Relaxed structures: WTeS on SnSe2

In the stack, the two sheets are strained by up to about 3% to share a cell.

The stack (S4Se6Sn3Te4W4), relaxed in r2SCAN+rVV10:
21
Lattice="6.6577 0 0 3.3289 5.7658 0 0 0 23.9178" pbc="T T F"
Se 5.549 1.922 7.006
Se 8.877 3.845 7.006
Se 5.548 5.764 7.004
Sn 0.001 0 8.579
Sn 3.329 1.922 8.58
Sn 6.657 3.845 8.579
Se 1.116 1.921 10.149
Se 4.435 0.004 10.154
Se 4.437 3.842 10.156
S 3.638 2.09 13.533
S 6.962 2.093 13.545
S 5.306 4.978 13.537
S 8.635 4.971 13.54
W 0.311 0.17 15.022
W 3.641 0.17 15.021
W 1.974 3.051 15.022
W 5.301 3.054 15.022
Te 3.638 2.092 16.926
Te 6.967 2.092 16.927
Te 5.303 4.975 16.926
Te 8.632 4.975 16.926
